Relaxed structures from a DFT study of the fcc Cu(111) / Ti-terminated Mn5Si3-type Ti5Si3(10-10) junction

They can include metastable forms and reference structures, such as a clean host or a free molecule. Learned potentials proposed many of the starting structures, and made any amorphous part.

The stack (Cu100Si30Ti54), relaxed in r2SCAN under constraints:
184
Lattice="8.8944 0 0 -0.1748 12.6417 0 0 0 34" pbc="T T F"
Cu 1.577 0.094 6.5
Cu 6.024 0.094 6.5
Cu 3.783 1.358 6.5
Cu 8.23 1.358 6.5
Cu 1.542 2.622 6.5
Cu 5.989 2.622 6.5
Cu 3.748 3.886 6.5
Cu 8.195 3.886 6.5
Cu 1.507 5.151 6.5
Cu 5.954 5.151 6.5
Cu 3.713 6.415 6.5
Cu 8.16 6.415 6.5
Cu 1.472 7.679 6.5
Cu 5.919 7.679 6.5
Cu 3.678 8.943 6.5
Cu 8.125 8.943 6.5
Cu 1.437 10.207 6.5
Cu 5.884 10.207 6.5
Cu 3.643 11.471 6.5
Cu 8.09 11.471 6.5
Cu 3.04 0.075 8.553
Cu 7.488 0.075 8.553
Cu 0.799 1.339 8.553
Cu 5.247 1.339 8.553
Cu 3.005 2.603 8.553
Cu 7.453 2.603 8.553
Cu 0.764 3.868 8.553
Cu 5.212 3.868 8.553
Cu 2.971 5.132 8.553
Cu 7.418 5.132 8.553
Cu 0.729 6.396 8.553
Cu 5.177 6.396 8.553
Cu 2.936 7.66 8.553
Cu 7.383 7.66 8.553
Cu 0.694 8.924 8.553
Cu 5.142 8.924 8.553
Cu 2.901 10.188 8.553
Cu 7.348 10.188 8.553
Cu 0.66 11.453 8.553
Cu 5.107 11.453 8.553
Cu 0.034 0.067 10.601
Cu 4.521 0.06 10.575
Cu 2.265 1.346 10.576
Cu 6.727 1.303 10.619
Cu 0.002 2.584 10.639
Cu 4.494 2.613 10.562
Cu 6.711 3.838 10.591
Cu 2.206 3.866 10.594
Cu -0.007 5.108 10.648
Cu 4.456 5.142 10.562
Cu 2.172 6.384 10.605
Cu 6.674 6.398 10.586
Cu -0.048 7.655 10.63
Cu 4.391 7.662 10.584
Cu 2.161 8.914 10.595
Cu 6.627 8.929 10.602
Cu -0.082 10.182 10.613
Cu 4.375 10.174 10.593
Cu 2.112 11.448 10.568
Cu 6.561 11.44 10.617
Cu 3.791 1.345 12.541
Cu 3.694 3.9 12.542
Cu 1.486 0.085 12.564
Cu 5.987 2.524 12.621
Cu 5.988 5.09 12.555
Cu 3.635 6.365 12.592
Cu 5.864 7.654 12.585
Cu 1.402 10.165 12.635
Cu 3.563 11.43 12.582
Cu 5.938 0.051 12.713
Cu 1.442 2.567 12.65
Cu 1.49 5.1 12.748
Cu 8.154 6.334 12.712
Cu 1.425 7.657 12.677
Cu 3.631 8.929 12.654
Cu 8.088 8.916 12.709
Cu 5.827 10.155 12.689
Cu 7.994 11.415 12.673
Cu 8.187 1.283 12.798
Cu 8.153 3.839 12.796
Cu 2.956 0.171 14.464
Cu 3.01 2.622 14.456
Cu 5.172 3.812 14.454
Cu 5.146 6.248 14.473
Cu 2.984 7.611 14.647
Cu 7.273 7.572 14.616
Cu 0.641 11.49 14.572
Cu 4.896 11.386 14.677
Cu 7.325 2.547 14.823
Cu 0.808 3.818 14.817
Cu 0.789 6.428 14.793
Cu 5.069 8.816 14.783
Cu 0.689 8.972 14.805
Cu 2.811 10.188 14.804
Cu 7.135 12.581 14.805
Cu 7.193 10.058 14.876
Cu 0.677 1.263 15.248
Cu 5.075 1.301 15.248
Cu 3.061 5.083 15.242
Cu 7.455 5.128 15.233
Ti 2.589 2.697 16.825
Ti 5.589 3.684 16.827
Ti 5.482 6.906 16.787
Ti 8.483 7.817 16.801
Ti 8.434 11.21 16.8
Ti 2.531 12.127 16.782
Ti 8.535 3.193 17.124
Ti 2.499 7.382 17.09
Ti 4.011 9.524 17.138
Ti 5.528 11.65 17.092
Ti 7.117 1.125 17.159
Ti 1.063 5.264 17.158
Si 6.571 9.308 17.466
Si 1.451 9.72 17.465
Si 0.768 0.895 17.639
Si 4.557 1.294 17.629
Si 3.622 5.09 17.623
Si 7.413 5.49 17.634
Si 6.682 2.969 19.022
Si 1.504 3.426 19.02
Si 0.676 7.16 19.012
Si 4.379 7.634 18.984
Si 3.641 11.408 18.983
Si 7.347 11.878 19.012
Ti 6.975 7.429 19.332
Ti 8.455 9.517 19.342
Ti 1.045 11.6 19.332
Ti 2.653 1.086 19.387
Ti 4.093 3.195 19.372
Ti 5.531 5.307 19.386
Ti 5.632 0.583 19.945
Ti 8.569 1.603 19.943
Ti 8.512 4.792 19.941
Ti 2.56 5.81 19.943
Ti 2.513 9.026 19.882
Ti 5.507 10.01 19.879
Si 1.276 0.453 21.528
Si 4.014 1.703 21.536
Ti 1.832 3.196 21.543
Ti 6.355 3.195 21.544
Si 4.174 4.688 21.536
Si 6.912 5.937 21.527
Ti 0.368 7.405 21.537
Ti 4.726 7.429 21.526
Si 7.084 8.9 21.518
Si 0.931 10.133 21.519
Ti 3.289 11.604 21.526
Ti 7.646 11.626 21.537
Ti 5.603 0.577 23.163
Ti 8.573 1.6 23.163
Ti 8.509 4.791 23.163
Ti 2.586 5.814 23.163
Ti 2.521 9.004 23.163
Ti 5.492 10.028 23.163
Ti 2.641 1.088 23.679
Ti 4.094 3.195 23.685
Ti 5.547 5.302 23.679
Ti 7.001 7.409 23.685
Ti 8.454 9.516 23.679
Ti 1.013 11.623 23.685
Si 6.65 2.967 24.07
Si 1.538 3.424 24.07
Si 0.662 7.181 24.07
Si 4.445 7.637 24.07
Si 3.569 11.395 24.07
Si 7.351 11.851 24.07
Si 0.75 0.86 25.474
Si 4.532 1.317 25.474
Si 3.656 5.074 25.474
Si 7.439 5.531 25.474
Si 6.563 9.288 25.474
Si 1.451 9.744 25.474
Ti 7.088 1.088 25.858
Ti 8.541 3.195 25.865
Ti 1.1 5.302 25.858
Ti 2.554 7.409 25.865
Ti 4.007 9.516 25.858
Ti 5.46 11.623 25.865
Ti 2.609 2.684 26.381
Ti 5.58 3.707 26.381
Ti 5.515 6.897 26.381
Ti 8.486 7.921 26.381
Ti 8.422 11.111 26.381
Ti 2.498 12.135 26.381

The stack (Cu100Si30Ti54), relaxed in r2SCAN under constraints:
184
Lattice="8.8944 0 0 -0.1748 12.6417 0 0 0 34" pbc="T T F"
Cu 1.577 0.094 6.5
Cu 6.024 0.094 6.5
Cu 3.783 1.358 6.5
Cu 8.23 1.358 6.5
Cu 1.542 2.622 6.5
Cu 5.989 2.622 6.5
Cu 3.748 3.886 6.5
Cu 8.195 3.886 6.5
Cu 1.507 5.151 6.5
Cu 5.954 5.151 6.5
Cu 3.713 6.415 6.5
Cu 8.16 6.415 6.5
Cu 1.472 7.679 6.5
Cu 5.919 7.679 6.5
Cu 3.678 8.943 6.5
Cu 8.125 8.943 6.5
Cu 1.437 10.207 6.5
Cu 5.884 10.207 6.5
Cu 3.643 11.471 6.5
Cu 8.09 11.471 6.5
Cu 3.04 0.075 8.553
Cu 7.488 0.075 8.553
Cu 0.799 1.339 8.553
Cu 5.247 1.339 8.553
Cu 3.005 2.603 8.553
Cu 7.453 2.603 8.553
Cu 0.764 3.868 8.553
Cu 5.212 3.868 8.553
Cu 2.971 5.132 8.553
Cu 7.418 5.132 8.553
Cu 0.729 6.396 8.553
Cu 5.177 6.396 8.553
Cu 2.936 7.66 8.553
Cu 7.383 7.66 8.553
Cu 0.694 8.924 8.553
Cu 5.142 8.924 8.553
Cu 2.901 10.188 8.553
Cu 7.348 10.188 8.553
Cu 0.66 11.453 8.553
Cu 5.107 11.453 8.553
Cu 0.086 0.079 10.587
Cu 4.512 0.059 10.625
Cu 2.278 1.33 10.606
Cu 6.708 1.326 10.592
Cu 0.013 2.596 10.597
Cu 4.452 2.596 10.587
Cu 2.219 3.865 10.602
Cu 6.682 3.861 10.572
Cu 0.005 5.106 10.606
Cu 4.434 5.132 10.593
Cu 2.177 6.377 10.636
Cu 6.651 6.4 10.562
Cu -0.018 7.633 10.583
Cu 4.373 7.655 10.596
Cu 2.168 8.889 10.641
Cu 6.618 8.938 10.562
Cu -0.048 10.197 10.576
Cu 4.339 10.172 10.623
Cu 2.145 11.436 10.622
Cu 6.557 11.454 10.589
Cu 5.851 7.69 12.533
Cu 8.152 8.902 12.53
Cu 8.171 1.302 12.632
Cu 1.464 2.573 12.629
Cu 5.906 2.601 12.585
Cu 3.656 3.87 12.617
Cu 5.945 5.135 12.582
Cu 8.122 6.334 12.605
Cu 5.789 10.162 12.616
Cu 8.034 11.468 12.574
Cu 1.589 0.036 12.658
Cu 6.005 0.07 12.696
Cu 3.753 1.297 12.68
Cu 8.118 3.863 12.659
Cu 3.607 6.355 12.664
Cu 1.445 10.107 12.673
Cu 1.453 5.084 12.773
Cu 1.399 7.622 12.783
Cu 3.65 8.873 12.784
Cu 3.617 11.443 12.751
Cu 7.329 7.669 14.436
Cu 7.329 10.089 14.443
Cu 5.165 6.461 14.488
Cu 0.574 11.342 14.54
Cu 0.731 1.198 14.644
Cu 2.945 2.587 14.616
Cu 7.33 2.556 14.595
Cu 5.113 3.957 14.551
Cu 5.244 1.38 14.743
Cu 5.21 11.434 14.747
Cu 0.579 3.717 14.764
Cu 0.512 6.3 14.793
Cu 2.869 7.56 14.826
Cu 2.902 10.195 14.82
Cu 7.523 0.013 14.975
Cu 3.105 0.108 15.044
Cu 7.215 5.096 15.119
Cu 2.761 5.015 15.168
Cu 0.634 8.89 15.268
Cu 5.162 8.885 15.273
Ti 1.563 2.161 16.792
Ti 4.531 3.062 16.782
Ti 4.466 6.346 16.814
Ti 7.469 7.323 16.816
Ti 7.323 10.513 16.807
Ti 1.445 11.46 16.817
Ti 6.004 0.472 17.145
Ti 7.515 2.604 17.075
Ti 1.539 6.834 17.118
Ti 4.353 10.996 17.11
Ti 0.089 4.741 17.153
Ti 2.944 8.906 17.154
Si 8.569 0.276 17.501
Si 3.457 0.682 17.533
Si 2.632 4.518 17.593
Si 6.417 4.911 17.554
Si 5.495 8.708 17.651
Si 0.396 9.121 17.651
Si 5.65 2.369 18.987
Si 0.46 2.845 18.999
Si 8.561 6.592 19.009
Si 3.382 7.051 19.019
Si 2.525 10.78 19.021
Si 6.234 11.249 18.999
Ti 3.053 2.59 19.332
Ti -0.067 11.045 19.349
Ti 1.575 0.494 19.355
Ti 4.514 4.702 19.37
Ti 5.971 6.797 19.36
Ti 7.397 8.921 19.392
Ti 7.519 0.986 19.897
Ti 7.475 4.208 19.918
Ti 1.543 5.213 19.921
Ti 4.363 12.635 19.901
Ti 1.488 8.406 19.951
Ti 4.418 9.432 19.953
Si 2.955 1.115 21.522
Ti 0.775 2.609 21.532
Ti 5.316 2.581 21.528
Si 3.132 4.075 21.524
Si 5.871 5.317 21.53
Ti 3.691 6.811 21.542
Ti 8.217 6.804 21.538
Si 6.032 8.296 21.534
Si -0.124 9.547 21.532
Ti 2.219 11.025 21.542
Ti 6.584 11.039 21.533
Si 0.041 12.521 21.525
Ti 7.522 1.003 23.164
Ti 7.458 4.193 23.164
Ti 1.535 5.217 23.164
Ti 1.47 8.407 23.164
Ti 4.441 9.431 23.164
Ti 4.377 12.621 23.164
Ti 1.59 0.491 23.679
Ti 3.043 2.598 23.686
Ti 4.496 4.705 23.679
Ti 5.95 6.812 23.686
Ti 7.403 8.919 23.679
Ti -0.038 11.026 23.686
Si 5.599 2.37 24.07
Si 0.487 2.826 24.07
Si 8.506 6.584 24.07
Si 3.394 7.04 24.07
Si 2.518 10.798 24.07
Si 6.3 11.254 24.07
Si 8.593 0.263 25.475
Si 3.481 0.719 25.475
Si 2.605 4.477 25.475
Si 6.388 4.933 25.475
Si 5.512 8.691 25.475
Si 0.4 9.147 25.475
Ti 6.037 0.491 25.859
Ti 7.49 2.598 25.866
Ti 0.049 4.705 25.859
Ti 1.502 6.812 25.866
Ti 2.956 8.919 25.859
Ti 4.409 11.026 25.866
Ti 1.558 2.086 26.381
Ti 4.528 3.11 26.381
Ti 4.464 6.3 26.381
Ti 7.435 7.324 26.381
Ti 7.371 10.514 26.381
Ti 1.447 11.538 26.381

The stack (Cu100Si30Ti54), relaxed in r2SCAN under constraints:
184
Lattice="8.8944 0 0 -0.1748 12.6417 0 0 0 34" pbc="T T F"
Cu 1.577 0.094 6.5
Cu 6.024 0.094 6.5
Cu 3.783 1.358 6.5
Cu 8.23 1.358 6.5
Cu 1.542 2.622 6.5
Cu 5.989 2.622 6.5
Cu 3.748 3.886 6.5
Cu 8.195 3.886 6.5
Cu 1.507 5.151 6.5
Cu 5.954 5.151 6.5
Cu 3.713 6.415 6.5
Cu 8.16 6.415 6.5
Cu 1.472 7.679 6.5
Cu 5.919 7.679 6.5
Cu 3.678 8.943 6.5
Cu 8.125 8.943 6.5
Cu 1.437 10.207 6.5
Cu 5.884 10.207 6.5
Cu 3.643 11.471 6.5
Cu 8.09 11.471 6.5
Cu 3.04 0.075 8.553
Cu 7.488 0.075 8.553
Cu 0.799 1.339 8.553
Cu 5.247 1.339 8.553
Cu 3.005 2.603 8.553
Cu 7.453 2.603 8.553
Cu 0.764 3.868 8.553
Cu 5.212 3.868 8.553
Cu 2.971 5.132 8.553
Cu 7.418 5.132 8.553
Cu 0.729 6.396 8.553
Cu 5.177 6.396 8.553
Cu 2.936 7.66 8.553
Cu 7.383 7.66 8.553
Cu 0.694 8.924 8.553
Cu 5.142 8.924 8.553
Cu 2.901 10.188 8.553
Cu 7.348 10.188 8.553
Cu 0.66 11.453 8.553
Cu 5.107 11.453 8.553
Cu 0.067 0.047 10.595
Cu 4.492 0.081 10.619
Cu 2.248 1.327 10.634
Cu 6.712 1.338 10.577
Cu 0.048 2.579 10.56
Cu 4.433 2.601 10.585
Cu 2.236 3.843 10.639
Cu 6.669 3.875 10.57
Cu 0.014 5.12 10.575
Cu 4.409 5.121 10.639
Cu 2.224 6.379 10.584
Cu 6.623 6.398 10.561
Cu -0.028 7.644 10.564
Cu 4.407 7.645 10.639
Cu 2.184 8.928 10.595
Cu 6.604 8.915 10.605
Cu -0.072 10.18 10.574
Cu 4.371 10.199 10.611
Cu 2.138 11.446 10.606
Cu 6.583 11.431 10.581
Cu 5.86 2.596 12.549
Cu 8.158 3.787 12.535
Cu 8.065 6.341 12.545
Cu 5.993 0.023 12.587
Cu 8.221 1.314 12.591
Cu 5.87 5.165 12.621
Cu 1.472 7.61 12.572
Cu 8.118 8.888 12.584
Cu 1.382 10.166 12.645
Cu 1.522 0.027 12.692
Cu 3.685 1.361 12.702
Cu 1.517 5.125 12.651
Cu 5.909 7.63 12.701
Cu 3.675 8.918 12.674
Cu 5.848 10.169 12.678
Cu 3.573 11.422 12.707
Cu 8.041 11.39 12.656
Cu 1.462 2.589 12.756
Cu 3.697 3.85 12.791
Cu 3.662 6.402 12.798
Cu 6.709 1.437 14.465
Cu 6.685 3.866 14.451
Cu -0.048 5.048 14.462
Cu 0.008 7.504 14.48
Cu 4.581 0.128 14.605
Cu 2.144 8.845 14.591
Cu 8.85 0.064 14.666
Cu 6.77 8.93 14.662
Cu 2.175 1.258 14.801
Cu 2.17 3.874 14.822
Cu 4.545 5.144 14.821
Cu 4.55 7.748 14.801
Cu -0.046 10.126 14.788
Cu 4.466 10.273 14.835
Cu 6.589 11.498 14.81
Cu 2.075 11.358 14.852
Cu 4.415 2.565 15.241
Cu 2.304 6.427 15.242
Cu 6.787 6.38 15.232
Cu 8.805 2.598 15.252
Ti 6.435 0.81 16.785
Ti 6.32 4.022 16.824
Ti 0.424 5.008 16.822
Ti 0.316 8.23 16.78
Ti 3.303 9.138 16.797
Ti 3.254 12.537 16.801
Ti 0.524 0.331 17.09
Ti 3.369 4.514 17.122
Ti 6.213 8.705 17.087
Ti 7.733 10.834 17.139
Ti 1.952 2.446 17.154
Ti 4.791 6.583 17.156
Si 1.398 10.634 17.461
Si 5.172 11.047 17.45
Si 4.496 2.22 17.635
Si 8.288 2.62 17.628
Si 7.352 6.417 17.615
Si 2.246 6.812 17.633
Si 7.536 0.081 18.982
Si 2.345 0.553 19.011
Si 1.509 4.285 19.019
Si 5.226 4.74 19.019
Si 4.392 8.474 19.009
Si 8.097 8.946 18.98
Ti 4.94 0.28 19.328
Ti 1.8 8.752 19.327
Ti 3.285 10.835 19.336
Ti 6.379 2.404 19.385
Ti 7.815 4.518 19.369
Ti 0.362 6.625 19.383
Ti 0.459 1.901 19.945
Ti 3.397 2.92 19.941
Ti 3.341 6.108 19.939
Ti 6.281 7.127 19.941
Ti 6.232 10.344 19.874
Ti 0.332 11.327 19.878
Ti 2.652 0.303 21.537
Ti 7.184 0.283 21.526
Si 4.999 1.773 21.526
Si 7.737 3.024 21.535
Ti 1.183 4.516 21.543
Ti 5.557 4.515 21.543
Si 7.897 6.008 21.534
Si 1.741 7.258 21.526
Ti 4.089 8.726 21.536
Ti 8.449 8.749 21.525
Si 1.913 10.22 21.516
Si 4.653 11.451 21.516
Ti 0.431 1.896 23.163
Ti 3.402 2.92 23.163
Ti 3.337 6.11 23.163
Ti 6.308 7.134 23.163
Ti 6.244 10.324 23.163
Ti 0.32 11.348 23.163
Ti 4.91 0.301 23.686
Ti 6.363 2.408 23.679
Ti 7.817 4.515 23.686
Ti 0.376 6.622 23.679
Ti 1.829 8.729 23.686
Ti 3.282 10.836 23.679
Si 7.466 0.073 24.07
Si 2.354 0.53 24.07
Si 1.478 4.287 24.07
Si 5.261 4.743 24.07
Si 4.385 8.501 24.07
Si 8.167 8.957 24.07
Si 4.472 2.18 25.475
Si 8.255 2.636 25.475
Si 7.379 6.394 25.475
Si 2.267 6.85 25.475
Si 1.391 10.608 25.475
Si 5.173 11.064 25.475
Ti 0.463 0.301 25.865
Ti 1.916 2.408 25.859
Ti 3.37 4.515 25.865
Ti 4.823 6.622 25.859
Ti 6.276 8.729 25.865
Ti 7.729 10.836 25.859
Ti 6.396 0.813 26.381
Ti 6.331 4.003 26.381
Ti 0.408 5.027 26.381
Ti 0.344 8.217 26.381
Ti 3.314 9.241 26.381
Ti 3.25 12.431 26.381

The stack (Cu99Si30Ti54), relaxed in r2SCAN under constraints:
183
Lattice="8.8944 0 0 -0.1748 12.6417 0 0 0 34" pbc="T T F"
Cu 1.577 0.094 6.5
Cu 6.024 0.094 6.5
Cu 3.783 1.358 6.5
Cu 8.23 1.358 6.5
Cu 1.542 2.622 6.5
Cu 5.989 2.622 6.5
Cu 3.748 3.886 6.5
Cu 8.195 3.886 6.5
Cu 1.507 5.151 6.5
Cu 5.954 5.151 6.5
Cu 3.713 6.415 6.5
Cu 8.16 6.415 6.5
Cu 1.472 7.679 6.5
Cu 5.919 7.679 6.5
Cu 3.678 8.943 6.5
Cu 8.125 8.943 6.5
Cu 1.437 10.207 6.5
Cu 5.884 10.207 6.5
Cu 3.643 11.471 6.5
Cu 8.09 11.471 6.5
Cu 3.04 0.075 8.553
Cu 7.488 0.075 8.553
Cu 0.799 1.339 8.553
Cu 5.247 1.339 8.553
Cu 3.005 2.603 8.553
Cu 7.453 2.603 8.553
Cu 0.764 3.868 8.553
Cu 5.212 3.868 8.553
Cu 2.971 5.132 8.553
Cu 7.418 5.132 8.553
Cu 0.729 6.396 8.553
Cu 5.177 6.396 8.553
Cu 2.936 7.66 8.553
Cu 7.383 7.66 8.553
Cu 0.694 8.924 8.553
Cu 5.142 8.924 8.553
Cu 2.901 10.188 8.553
Cu 7.348 10.188 8.553
Cu 0.66 11.453 8.553
Cu 5.107 11.453 8.553
Cu 0.037 0.053 10.589
Cu 4.523 0.074 10.61
Cu 6.742 1.3 10.626
Cu 2.301 1.364 10.587
Cu 4.513 2.634 10.577
Cu 6.724 3.84 10.604
Cu 2.206 3.855 10.605
Cu -0.003 5.107 10.615
Cu 4.46 5.135 10.586
Cu 2.178 6.381 10.583
Cu 6.646 6.374 10.596
Cu -0.08 7.646 10.583
Cu 4.376 7.667 10.583
Cu 2.154 8.916 10.56
Cu 6.581 8.922 10.593
Cu -0.094 10.176 10.588
Cu 4.364 10.199 10.619
Cu 6.554 11.437 10.636
Cu 2.13 11.453 10.555
Cu 0.044 2.569 10.668
Cu 1.526 0.104 12.507
Cu 3.863 1.439 12.591
Cu 6.047 2.516 12.635
Cu 3.63 3.903 12.59
Cu 5.97 5.02 12.645
Cu 3.636 6.366 12.594
Cu 5.818 7.6 12.59
Cu 1.365 7.667 12.572
Cu 8.003 8.902 12.615
Cu 3.58 8.959 12.633
Cu 1.401 10.179 12.567
Cu 8.211 3.825 12.739
Cu 1.476 5.118 12.685
Cu 8.111 6.321 12.657
Cu 5.803 10.146 12.739
Cu 8.006 11.379 12.674
Cu 3.523 11.485 12.667
Cu 5.945 0.031 12.756
Cu 8.234 1.257 12.784
Cu 1.556 2.523 12.8
Cu 2.895 0.512 14.463
Cu 4.958 3.592 14.481
Cu 2.818 7.598 14.538
Cu 0.765 11.566 14.476
Cu 5.098 6.143 14.565
Cu 7.276 7.581 14.573
Cu 0.548 9.043 14.565
Cu 0.849 3.853 14.733
Cu 0.723 6.446 14.689
Cu 4.951 8.702 14.696
Cu 4.819 11.332 14.736
Cu 7.389 2.584 14.762
Cu 7.209 12.52 14.774
Cu 2.979 5.087 14.959
Cu 7.491 5.141 15.048
Cu 2.708 10.08 14.968
Cu 7.06 9.998 15.079
Cu 5.201 1.224 15.174
Cu 0.657 1.301 15.18
Ti 2.883 2.729 16.4
Ti 5.906 3.772 16.701
Ti 5.828 7.076 16.719
Ti -0.109 7.98 16.709
Ti 8.726 11.266 16.714
Ti 2.853 12.21 16.683
Ti 8.791 3.284 17.019
Ti 1.359 5.396 17.043
Ti 2.877 7.507 17.01
Ti 5.819 11.761 17.044
Ti 7.397 1.196 17.077
Ti 4.353 9.66 17.063
Si 3.914 5.15 17.373
Si 1.781 9.824 17.408
Si 1.075 1.004 17.512
Si 4.825 1.421 17.507
Si 7.726 5.609 17.473
Si 6.891 9.441 17.497
Si 1.831 3.497 18.802
Si 6.974 3.072 18.914
Si 1.012 7.274 18.896
Si 4.726 7.774 18.906
Si 3.931 11.507 18.901
Si 7.652 11.968 18.921
Ti 4.387 3.314 19.221
Ti 5.827 5.415 19.238
Ti 7.315 7.514 19.238
Ti 1.346 11.716 19.229
Ti 2.955 1.191 19.255
Ti -0.109 9.62 19.262
Ti 5.927 0.692 19.818
Ti -0.02 1.711 19.817
Ti -0.056 4.887 19.786
Ti 2.896 5.896 19.773
Ti 2.838 9.127 19.801
Ti 5.809 10.138 19.824
Si 1.589 0.574 21.41
Si 4.318 1.822 21.411
Ti 2.134 3.313 21.394
Ti 6.669 3.296 21.429
Si 4.484 4.786 21.406
Si 7.23 6.018 21.402
Ti 0.689 7.498 21.422
Ti 5.05 7.52 21.426
Si 7.405 8.998 21.415
Si 1.248 10.24 21.415
Ti 3.594 11.721 21.425
Ti 7.965 11.733 21.434
Ti 5.917 0.681 23.047
Ti -0.006 1.704 23.047
Ti 8.824 4.895 23.047
Ti 2.9 5.918 23.047
Ti 2.836 9.108 23.047
Ti 5.807 10.132 23.047
Ti 2.956 1.192 23.563
Ti 4.409 3.299 23.57
Ti 5.862 5.406 23.563
Ti 7.315 7.513 23.57
Ti -0.126 9.62 23.563
Ti 1.328 11.727 23.57
Si 6.965 3.071 23.954
Si 1.853 3.528 23.954
Si 0.977 7.285 23.954
Si 4.759 7.742 23.954
Si 3.884 11.499 23.954
Si 7.666 11.955 23.954
Si 1.064 0.964 25.359
Si 4.847 1.421 25.359
Si 3.971 5.178 25.359
Si 7.753 5.635 25.359
Si 6.877 9.392 25.359
Si 1.766 9.848 25.359
Ti 7.403 1.192 25.743
Ti -0.038 3.299 25.749
Ti 1.415 5.406 25.743
Ti 2.868 7.513 25.749
Ti 4.321 9.62 25.743
Ti 5.775 11.727 25.749
Ti 2.924 2.788 26.265
Ti 5.894 3.811 26.265
Ti 5.83 7.002 26.265
Ti -0.094 8.025 26.265
Ti 8.737 11.215 26.265
Ti 2.813 12.239 26.265
